Relaxed structures from a DFT study of Zn at the Σ3 (112)[1-10] symmetric tilt grain boundary in fcc Cu

They can include metastable forms and reference structures, such as a clean host or a free molecule. Learned potentials proposed many of the starting structures, and made any amorphous part.

A periodic cell (Cu231Zn), relaxed in r2SCAN with the first 20 atoms held:
232
Lattice="5.0567 6.1932 0 -5.0567 6.1932 0 0 0 42.5377" pbc="T T T"
Cu 0 0.061 0.922
Cu -1.264 4.151 0.874
Cu 1.264 4.15 0.874
Cu -2.528 6.254 0.922
Cu 0 6.254 0.922
Cu 2.528 6.254 0.922
Cu -1.264 10.344 0.874
Cu 1.264 10.344 0.874
Cu -2.529 3.63 40.982
Cu 0 3.63 40.982
Cu 2.529 3.63 40.982
Cu 0 9.823 40.982
Cu -3.793 5.758 41.424
Cu -1.264 5.758 41.424
Cu 1.264 5.758 41.424
Cu 3.793 5.758 41.424
Cu -1.264 1.926 42.401
Cu 1.264 1.926 42.401
Cu -1.264 8.119 42.401
Cu 1.264 8.119 42.401
Cu 0.001 2.328 2.025
Cu -2.527 8.522 2.025
Cu 0.001 8.522 2.025
Cu 2.53 8.522 2.025
Cu -3.791 6.579 2.958
Cu -1.263 6.579 2.958
Cu 1.265 6.579 2.958
Cu 3.794 6.579 2.958
Cu -2.526 4.494 3.239
Cu 0.003 4.494 3.239
Cu 2.531 4.494 3.239
Cu 0.003 10.687 3.24
Cu -1.262 2.531 4.211
Cu 1.266 2.531 4.211
Cu -1.262 8.725 4.211
Cu 1.266 8.725 4.211
Cu 0.001 0.481 5.031
Cu -2.527 6.674 5.031
Cu 0.001 6.674 5.032
Cu 2.529 6.674 5.031
Cu -1.264 4.61 5.559
Cu 1.264 4.61 5.558
Cu -1.264 10.803 5.558
Cu 1.264 10.803 5.559
Cu 0 2.575 6.399
Cu -2.529 8.768 6.399
Cu 0 8.768 6.399
Cu 2.528 8.768 6.399
Cu -3.794 6.697 7.159
Cu -1.266 6.697 7.16
Cu 1.263 6.697 7.159
Cu 3.791 6.697 7.159
Cu -2.532 4.637 7.804
Cu -0.003 4.636 7.804
Cu 2.525 4.636 7.804
Cu -0.003 10.83 7.804
Cu -1.268 2.583 8.585
Cu 1.261 2.583 8.585
Cu -1.267 8.776 8.585
Cu 1.261 8.776 8.585
Cu -0.004 0.516 9.323
Cu -2.533 6.709 9.323
Cu -0.004 6.709 9.323
Cu 2.524 6.709 9.323
Cu -1.27 4.648 10.016
Cu 1.258 4.648 10.016
Cu 3.787 4.648 10.016
Cu 1.258 10.841 10.016
Cu -0.006 2.589 10.774
Cu -2.534 8.782 10.774
Cu -0.006 8.782 10.774
Cu 2.522 8.782 10.774
Cu -3.799 6.719 11.502
Cu -1.271 6.719 11.502
Cu 1.258 6.719 11.502
Cu 3.786 6.719 11.502
Cu -2.536 4.656 12.21
Cu -0.008 4.656 12.21
Cu 2.521 4.656 12.21
Cu -0.008 10.849 12.21
Cu -1.272 2.595 12.968
Cu 1.256 2.595 12.968
Cu -1.272 8.788 12.968
Cu 1.256 8.788 12.968
Cu -0.009 0.533 13.685
Cu -2.538 6.727 13.685
Cu -0.009 6.727 13.685
Cu 2.519 6.727 13.685
Cu -3.803 4.662 14.396
Cu -1.274 4.662 14.396
Cu 1.254 4.662 14.396
Cu 3.783 4.662 14.396
Cu -0.01 2.601 15.174
Cu -2.538 8.794 15.174
Cu -0.011 8.794 15.174
Cu 2.518 8.794 15.174
Cu -3.804 6.738 15.864
Cu -1.275 6.737 15.864
Cu 1.253 6.737 15.864
Cu 3.781 6.737 15.864
Cu -2.541 4.667 16.571
Cu -0.012 4.667 16.571
Cu 2.516 4.668 16.572
Cu -0.012 10.861 16.572
Cu -1.277 2.609 17.401
Cu 1.252 2.61 17.402
Cu -1.277 8.803 17.402
Cu 1.251 8.803 17.402
Cu -0.013 0.558 18.027
Cu -2.541 6.752 18.027
Cu -0.014 6.752 18.027
Cu 2.515 6.752 18.027
Cu -3.806 4.675 18.732
Cu -1.278 4.675 18.732
Cu 1.251 4.675 18.732
Cu 3.779 4.674 18.733
Cu -0.015 2.653 19.705
Cu -2.542 8.848 19.705
Cu -0.014 8.848 19.706
Cu 2.514 8.846 19.705
Cu -3.804 6.718 20.145
Cu -1.278 6.718 20.148
Cu 1.248 6.718 20.145
Cu 3.779 6.716 20.145
Cu -1.279 4.363 21.121
Cu 1.247 4.359 21.122
Cu -1.279 10.552 21.125
Cu 1.252 10.553 21.122
Cu -1.28 2.133 22.114
Cu 1.248 2.131 22.117
Cu -1.28 8.323 22.122
Cu 1.248 8.324 22.116
Cu -0.008 0.027 22.185
Cu -2.542 6.221 22.193
Cu -0.017 6.221 22.193
Cu 2.506 6.22 22.185
Cu -2.542 3.949 23.284
Cu -0.018 3.949 23.284
Cu 2.506 3.938 23.286
Cu -0.01 10.132 23.286
Cu -3.798 5.888 24.234
Cu -1.28 5.886 24.232
Cu 1.238 5.887 24.233
Zn 3.777 5.894 24.238
Cu -0.003 1.797 24.497
Cu -2.54 7.974 24.501
Cu -0.019 7.974 24.502
Cu 2.501 7.99 24.495
Cu -1.28 3.744 25.479
Cu 1.249 3.743 25.484
Cu -1.28 9.924 25.491
Cu 1.248 9.936 25.484
Cu -2.539 5.793 26.31
Cu -0.018 5.793 26.31
Cu 2.505 5.79 26.321
Cu -0.006 11.984 26.321
Cu -1.276 1.667 26.827
Cu 1.255 1.666 26.83
Cu -1.276 7.855 26.838
Cu 1.249 7.859 26.831
Cu -2.541 3.699 27.672
Cu -0.013 3.699 27.672
Cu 2.515 3.697 27.678
Cu -0.012 9.891 27.678
Cu -3.8 5.77 28.441
Cu -1.276 5.769 28.439
Cu 1.249 5.77 28.441
Cu 3.781 5.769 28.44
Cu -0.009 1.638 29.076
Cu -2.537 7.831 29.082
Cu -0.01 7.831 29.082
Cu 2.519 7.831 29.076
Cu -1.274 3.691 29.86
Cu 1.254 3.691 29.861
Cu -1.274 9.884 29.865
Cu 1.255 9.884 29.862
Cu -2.536 5.759 30.602
Cu -0.009 5.759 30.602
Cu 2.519 5.759 30.601
Cu -0.008 11.952 30.6
Cu -1.271 1.627 31.29
Cu 1.257 1.627 31.292
Cu -1.271 7.82 31.294
Cu 1.257 7.82 31.293
Cu -2.535 3.687 32.05
Cu -0.008 3.687 32.05
Cu 2.521 3.687 32.051
Cu -0.007 9.88 32.051
Cu -3.799 5.75 32.78
Cu -1.271 5.75 32.781
Cu 1.258 5.75 32.78
Cu 3.786 5.75 32.779
Cu -0.006 1.621 33.487
Cu -2.534 7.814 33.489
Cu -0.005 7.814 33.489
Cu 2.523 7.814 33.487
Cu -1.269 3.682 34.245
Cu 1.259 3.682 34.245
Cu -1.269 9.875 34.245
Cu 1.26 9.875 34.245
Cu -2.533 5.744 34.963
Cu -0.004 5.744 34.963
Cu 2.524 5.744 34.962
Cu -0.004 11.937 34.963
Cu -1.267 1.616 35.674
Cu 1.261 1.616 35.675
Cu -1.267 7.81 35.675
Cu 1.261 7.809 35.675
Cu -2.531 3.677 36.451
Cu -0.003 3.678 36.451
Cu 2.526 3.677 36.451
Cu -0.003 9.871 36.451
Cu -3.794 5.735 37.142
Cu -1.266 5.735 37.142
Cu 1.262 5.735 37.142
Cu 3.791 5.735 37.142
Cu 2.528 7.806 37.85
Cu -0.001 1.612 37.85
Cu -2.529 7.806 37.85
Cu -0.001 7.806 37.85
Cu -1.265 3.671 38.678
Cu 1.264 3.671 38.678
Cu -1.265 9.864 38.678
Cu 1.264 9.864 38.678
Cu -2.528 5.723 39.305
Cu 0 5.723 39.305
Cu 2.528 5.723 39.305
Cu 0 11.916 39.305
Cu -1.263 1.608 40.011
Cu 1.265 1.608 40.011
Cu -1.263 7.801 40.011
Cu 1.265 7.801 40.011

A slab (Cu231Zn), relaxed in r2SCAN with the first 20 atoms held:
232
Lattice="5.0567 6.1932 0 -5.0567 6.1932 0 0 0 54.39" pbc="T T F"
Cu -2.526 3.67 26.237
Cu 0.003 3.67 26.237
Cu 2.531 3.67 26.237
Cu 0.003 9.863 26.237
Cu -3.79 5.796 26.675
Cu -1.262 5.796 26.675
Cu 1.267 5.796 26.675
Cu 3.795 5.796 26.675
Cu -1.262 1.969 27.656
Cu 1.267 1.969 27.656
Cu -1.262 8.162 27.656
Cu 1.267 8.162 27.656
Cu 0.003 0.103 28.703
Cu -1.262 4.193 28.675
Cu 1.267 4.193 28.675
Cu -2.526 6.297 28.703
Cu 0.003 6.297 28.703
Cu 2.531 6.297 28.703
Cu -1.262 10.386 28.675
Cu 1.267 10.386 28.675
Cu -1.265 3.764 6.474
Cu 1.263 3.764 6.474
Cu -1.265 9.957 6.474
Cu 1.263 9.957 6.474
Cu -2.53 5.791 7.102
Cu -0.002 5.79 7.102
Cu 2.527 5.791 7.103
Cu -0.001 11.984 7.102
Cu -1.266 1.641 7.757
Cu 1.262 1.641 7.757
Cu -1.266 7.833 7.757
Cu 1.262 7.834 7.757
Cu -2.53 3.692 8.556
Cu -0.002 3.692 8.557
Cu 2.526 3.692 8.557
Cu -0.002 9.886 8.557
Cu -3.794 5.793 9.269
Cu -1.266 5.792 9.269
Cu 1.263 5.793 9.269
Cu 3.791 5.793 9.269
Cu -0.001 1.656 9.987
Cu -2.529 7.849 9.987
Cu -0.001 7.849 9.988
Cu 2.527 7.849 9.987
Cu -1.264 3.726 10.726
Cu 1.264 3.725 10.726
Cu -1.264 9.919 10.726
Cu 1.264 9.919 10.726
Cu -2.527 5.79 11.455
Cu 0.001 5.79 11.455
Cu 2.53 5.79 11.455
Cu 0.001 11.983 11.455
Cu -1.263 1.66 12.18
Cu 1.266 1.659 12.18
Cu -1.263 7.853 12.18
Cu 1.266 7.853 12.18
Cu -2.527 3.724 12.914
Cu 0.001 3.724 12.915
Cu 2.529 3.723 12.914
Cu 0.001 9.916 12.914
Cu -3.791 5.789 13.646
Cu -1.262 5.789 13.646
Cu 1.266 5.788 13.646
Cu 3.794 5.789 13.646
Cu 0.003 1.659 14.373
Cu -2.526 7.851 14.372
Cu 0.003 7.851 14.372
Cu 2.531 7.852 14.372
Cu -1.261 3.722 15.104
Cu 1.268 3.722 15.103
Cu -1.261 9.915 15.103
Cu 1.268 9.915 15.103
Cu -2.524 5.785 15.834
Cu 0.004 5.785 15.834
Cu 2.533 5.785 15.834
Cu 0.004 11.978 15.834
Cu -1.26 1.657 16.561
Cu 1.268 1.657 16.561
Cu -1.26 7.85 16.56
Cu 1.269 7.85 16.561
Cu -2.524 3.719 17.297
Cu 0.004 3.719 17.297
Cu 2.533 3.72 17.297
Cu 0.004 9.913 17.297
Cu -3.787 5.782 18.023
Cu -1.259 5.782 18.023
Cu 1.269 5.782 18.023
Cu 3.798 5.782 18.023
Cu 0.006 1.654 18.746
Cu -2.522 7.847 18.746
Cu 0.005 7.847 18.746
Cu 2.534 7.847 18.746
Cu -1.259 3.717 19.495
Cu 1.27 3.717 19.495
Cu -1.258 9.911 19.496
Cu 1.27 9.91 19.495
Cu -2.523 5.779 20.211
Cu 0.005 5.779 20.211
Cu 2.534 5.779 20.211
Cu 0.005 11.972 20.211
Cu -1.259 1.652 20.929
Cu 1.27 1.652 20.929
Cu -1.258 7.845 20.929
Cu 1.27 7.845 20.929
Cu -2.523 3.714 21.702
Cu 0.005 3.714 21.702
Cu 2.534 3.714 21.702
Cu 0.005 9.907 21.702
Cu -3.787 5.772 22.392
Cu -1.259 5.772 22.392
Cu 1.27 5.772 22.392
Cu 3.798 5.772 22.392
Cu 0.006 1.65 23.105
Cu -2.522 7.843 23.105
Cu 0.006 7.843 23.105
Cu 2.535 7.843 23.105
Cu -1.259 3.71 23.931
Cu 1.27 3.709 23.931
Cu -1.258 9.903 23.931
Cu 1.27 9.903 23.931
Cu -2.523 5.762 24.556
Cu 0.006 5.762 24.556
Cu 2.534 5.762 24.555
Cu 0.005 11.955 24.556
Cu -1.257 1.648 25.266
Cu 1.271 1.647 25.266
Cu -1.257 7.841 25.266
Cu 1.271 7.841 25.266
Cu 0.004 2.362 29.819
Cu -2.524 8.556 29.82
Cu 0.004 8.556 29.819
Cu 2.532 8.556 29.819
Cu -3.789 6.602 30.741
Cu -1.261 6.602 30.741
Cu 1.268 6.602 30.741
Cu 3.796 6.602 30.741
Cu -2.524 4.518 31.046
Cu 0.004 4.518 31.045
Cu 2.533 4.519 31.044
Cu 0.005 10.711 31.044
Cu -1.26 2.546 32.006
Cu 1.268 2.547 32.006
Cu -1.26 8.74 32.006
Cu 1.268 8.74 32.006
Cu 0.003 0.489 32.819
Cu -2.525 6.682 32.819
Cu 0.003 6.682 32.819
Cu 2.531 6.682 32.819
Cu -1.262 4.619 33.363
Cu 1.266 4.619 33.362
Cu -1.262 10.812 33.361
Cu 1.266 10.812 33.361
Cu 0.002 2.58 34.194
Cu -2.526 8.774 34.194
Cu 0.002 8.774 34.194
Cu 2.53 8.774 34.194
Cu -3.791 6.702 34.95
Cu -1.263 6.702 34.95
Cu 1.265 6.702 34.95
Cu 3.794 6.702 34.95
Cu -2.529 4.641 35.605
Cu 0 4.641 35.605
Cu 2.529 4.641 35.604
Cu 0 10.834 35.605
Cu -1.265 2.586 36.379
Cu 1.263 2.585 36.38
Cu -1.265 8.779 36.379
Cu 1.264 8.779 36.38
Cu -0.001 0.517 37.117
Cu -2.53 6.711 37.117
Cu -0.002 6.71 37.117
Cu 2.526 6.711 37.116
Cu -3.796 4.65 37.817
Cu 1.261 4.65 37.817
Cu 3.789 4.65 37.817
Cu -1.267 4.65 37.817
Cu -0.004 2.589 38.566
Cu -2.531 8.783 38.564
Cu -0.003 8.782 38.564
Cu 2.526 8.782 38.565
Cu -3.796 6.717 39.299
Cu -1.268 6.717 39.299
Cu 1.26 6.717 39.299
Cu 3.789 6.717 39.296
Cu -2.534 4.655 40.016
Cu -0.005 4.655 40.015
Cu 2.523 4.654 40.016
Cu -0.005 10.847 40.016
Cu 1.258 2.594 40.749
Cu -1.27 8.787 40.749
Cu 1.258 8.787 40.749
Cu -1.27 2.595 40.752
Cu -0.008 0.529 41.479
Cu -2.535 6.722 41.484
Cu -0.008 6.721 41.484
Cu 2.523 6.722 41.479
Cu -3.8 4.66 42.212
Cu -1.271 4.66 42.212
Cu 1.257 4.659 42.212
Cu 3.785 4.659 42.212
Cu -0.006 2.597 42.939
Cu -2.535 8.79 42.939
Cu -0.008 8.79 42.939
Cu 2.52 8.79 42.939
Cu -3.805 6.725 43.664
Cu -1.273 6.724 43.675
Cu 1.26 6.726 43.664
Cu 3.784 6.724 43.666
Cu -2.539 4.654 44.406
Cu -0.008 4.655 44.406
Cu 2.52 4.656 44.406
Cu -0.01 10.849 44.406
Cu -1.274 2.598 45.121
Cu 1.255 2.599 45.128
Cu -1.275 8.794 45.128
Cu 1.253 8.791 45.128
Cu -0.013 0.501 45.836
Cu -2.544 6.695 45.834
Cu -0.008 6.695 45.834
Cu 2.518 6.694 45.836
Cu -1.277 4.641 46.631
Cu 1.251 4.644 46.636
Cu 3.78 4.646 46.642
Cu 1.252 10.837 46.635
Cu -0.014 2.6 47.292
Cu -2.544 8.801 47.3
Cu -0.008 8.801 47.299
Cu 2.52 8.793 47.291
Cu -3.811 6.768 47.923
Cu 1.261 6.769 47.923
Cu 3.781 6.767 47.921
Zn -1.275 6.757 48.009

A slab (Cu231Zn), relaxed in r2SCAN with the first 20 atoms held:
232
Lattice="5.0567 6.1932 0 -5.0567 6.1932 0 0 0 54.39" pbc="T T F"
Cu -2.526 3.67 26.237
Cu 0.003 3.67 26.237
Cu 2.531 3.67 26.237
Cu 0.003 9.863 26.237
Cu -3.79 5.796 26.675
Cu -1.262 5.796 26.675
Cu 1.267 5.796 26.675
Cu 3.795 5.796 26.675
Cu -1.262 1.969 27.656
Cu 1.267 1.969 27.656
Cu -1.262 8.162 27.656
Cu 1.267 8.162 27.656
Cu 0.003 0.103 28.703
Cu -1.262 4.193 28.675
Cu 1.267 4.193 28.675
Cu -2.526 6.297 28.703
Cu 0.003 6.297 28.703
Cu 2.531 6.297 28.703
Cu -1.262 10.386 28.675
Cu 1.267 10.386 28.675
Cu -1.276 3.78 6.471
Cu 1.252 3.78 6.471
Cu -1.276 9.973 6.471
Cu 1.252 9.973 6.472
Cu -2.541 5.807 7.099
Cu -0.012 5.807 7.099
Cu 2.516 5.807 7.099
Cu -0.012 12 7.1
Cu -1.277 1.657 7.755
Cu 1.251 1.657 7.755
Cu -1.277 7.85 7.755
Cu 1.251 7.85 7.755
Cu -2.541 3.708 8.555
Cu -0.013 3.709 8.555
Cu 2.516 3.709 8.555
Cu -0.013 9.902 8.555
Cu -3.805 5.809 9.267
Cu -1.277 5.809 9.267
Cu 1.252 5.809 9.267
Cu 3.78 5.809 9.267
Cu -0.012 1.672 9.986
Cu -2.54 7.865 9.986
Cu -0.012 7.865 9.986
Cu 2.517 7.865 9.986
Cu -1.275 3.741 10.725
Cu 1.254 3.741 10.725
Cu -1.275 9.934 10.725
Cu 1.253 9.934 10.725
Cu -2.538 5.805 11.454
Cu -0.009 5.805 11.454
Cu 2.519 5.805 11.454
Cu -0.009 11.998 11.454
Cu -1.273 1.674 12.179
Cu 1.255 1.674 12.179
Cu -1.273 7.868 12.179
Cu 1.255 7.868 12.179
Cu -2.537 3.738 12.913
Cu -0.009 3.738 12.913
Cu 2.519 3.738 12.914
Cu -0.009 9.931 12.914
Cu -3.801 5.802 13.645
Cu -1.272 5.802 13.645
Cu 1.256 5.802 13.645
Cu 3.784 5.802 13.645
Cu -0.007 1.671 14.372
Cu -2.535 7.865 14.372
Cu -0.007 7.865 14.372
Cu 2.521 7.865 14.372
Cu -1.27 3.734 15.103
Cu 1.258 3.734 15.103
Cu -1.27 9.927 15.103
Cu 1.258 9.927 15.103
Cu -2.534 5.797 15.834
Cu -0.005 5.797 15.834
Cu 2.523 5.797 15.834
Cu -0.005 11.99 15.834
Cu -1.269 1.667 16.56
Cu 1.259 1.667 16.56
Cu -1.269 7.86 16.561
Cu 1.259 7.86 16.561
Cu -2.533 3.73 17.297
Cu -0.005 3.73 17.297
Cu 2.524 3.73 17.297
Cu -0.005 9.923 17.297
Cu -3.796 5.791 18.023
Cu -1.268 5.791 18.023
Cu 1.261 5.791 18.023
Cu 3.789 5.791 18.023
Cu -0.002 1.663 18.746
Cu -2.531 7.856 18.746
Cu -0.002 7.856 18.746
Cu 2.526 7.856 18.746
Cu -1.266 3.725 19.495
Cu 1.262 3.725 19.495
Cu -1.266 9.918 19.495
Cu 1.262 9.918 19.495
Cu -2.53 5.786 20.211
Cu -0.001 5.786 20.211
Cu 2.527 5.786 20.211
Cu -0.001 11.979 20.211
Cu -1.265 1.658 20.929
Cu 1.264 1.658 20.929
Cu -1.265 7.852 20.929
Cu 1.264 7.851 20.929
Cu -2.528 3.719 21.702
Cu 0 3.719 21.702
Cu 2.528 3.719 21.702
Cu 0 9.912 21.702
Cu -3.792 5.776 22.392
Cu -1.263 5.776 22.392
Cu 1.265 5.776 22.392
Cu 3.794 5.776 22.392
Cu 0.002 1.654 23.104
Cu -2.527 7.847 23.104
Cu 0.002 7.847 23.104
Cu 2.53 7.847 23.104
Cu -1.262 3.712 23.931
Cu 1.266 3.712 23.931
Cu -1.262 9.906 23.931
Cu 1.266 9.906 23.931
Cu -2.526 5.764 24.555
Cu 0.003 5.764 24.555
Cu 2.531 5.764 24.555
Cu 0.003 11.957 24.555
Cu -1.26 1.649 25.266
Cu 1.268 1.649 25.266
Cu -1.261 7.842 25.266
Cu 1.268 7.842 25.266
Cu 0.004 2.363 29.82
Cu -2.524 8.556 29.82
Cu 0.004 8.556 29.82
Cu 2.533 8.556 29.82
Cu -3.788 6.604 30.742
Cu -1.26 6.604 30.742
Cu 1.269 6.604 30.742
Cu 3.797 6.604 30.742
Cu -2.523 4.52 31.044
Cu 0.005 4.52 31.043
Cu 2.534 4.52 31.043
Cu 0.005 10.713 31.043
Cu -1.259 2.55 32.006
Cu 1.27 2.55 32.006
Cu -1.259 8.743 32.006
Cu 1.27 8.743 32.007
Cu 0.004 0.494 32.82
Cu -2.524 6.687 32.82
Cu 0.005 6.687 32.82
Cu 2.533 6.687 32.82
Cu -1.26 4.624 33.361
Cu 1.268 4.624 33.361
Cu -1.261 10.817 33.361
Cu 1.268 10.817 33.361
Cu 0.004 2.586 34.195
Cu -2.525 8.779 34.195
Cu 0.003 8.779 34.195
Cu 2.532 8.779 34.195
Cu -3.79 6.707 34.951
Cu -1.261 6.707 34.951
Cu 1.267 6.707 34.951
Cu 3.796 6.707 34.951
Cu -2.527 4.646 35.605
Cu 0.001 4.646 35.604
Cu 2.53 4.647 35.604
Cu 0.002 10.839 35.604
Cu -1.263 2.591 36.38
Cu 1.265 2.591 36.381
Cu -1.263 8.784 36.381
Cu 1.265 8.784 36.38
Cu 0 0.523 37.118
Cu -2.529 6.716 37.118
Cu 0 6.716 37.118
Cu 2.528 6.716 37.118
Cu -3.794 4.655 37.818
Cu -1.265 4.655 37.818
Cu 1.263 4.655 37.817
Cu 3.791 4.655 37.817
Cu -0.001 2.594 38.567
Cu -2.529 8.787 38.566
Cu -0.001 8.787 38.567
Cu 2.528 8.788 38.566
Cu -3.794 6.722 39.3
Cu -1.266 6.722 39.3
Cu 1.263 6.722 39.3
Cu 3.791 6.722 39.3
Cu -2.531 4.66 40.018
Cu -0.002 4.66 40.017
Cu 2.526 4.659 40.017
Cu -0.003 10.853 40.017
Cu -1.268 2.6 40.751
Cu 1.261 2.599 40.753
Cu -1.268 8.792 40.753
Cu 1.261 8.793 40.752
Cu -0.004 0.533 41.484
Cu -2.533 6.728 41.486
Cu -0.005 6.726 41.484
Cu 2.524 6.726 41.483
Cu -3.798 4.665 42.214
Cu -1.269 4.665 42.214
Cu 1.26 4.664 42.213
Cu 3.787 4.664 42.213
Cu -0.006 2.601 42.94
Cu -2.533 8.796 42.944
Cu -0.004 8.794 42.939
Cu 2.524 8.792 42.941
Cu -3.799 6.73 43.673
Cu -1.269 6.73 43.673
Cu 1.258 6.729 43.67
Cu 3.787 6.729 43.67
Cu -2.535 4.655 44.403
Cu -0.005 4.658 44.408
Cu 2.522 4.662 44.41
Cu -0.007 10.851 44.408
Cu -1.27 2.604 45.129
Cu 1.259 2.604 45.133
Cu -1.275 8.798 45.133
Cu 1.255 8.798 45.129
Cu -0.009 0.505 45.839
Cu -2.537 6.693 45.837
Cu -0.008 6.698 45.839
Cu 2.52 6.701 45.84
Cu -1.277 4.645 46.637
Cu 1.248 4.653 46.643
Cu 3.79 4.653 46.643
Cu 1.258 10.839 46.637
Cu -0.018 2.603 47.303
Cu 0.001 8.796 47.303
Cu 2.52 8.796 47.298
Zn -2.537 8.851 47.455
Cu -3.803 6.76 47.926
Cu -1.269 6.76 47.927
Cu 1.259 6.77 47.927
Cu 3.782 6.77 47.927
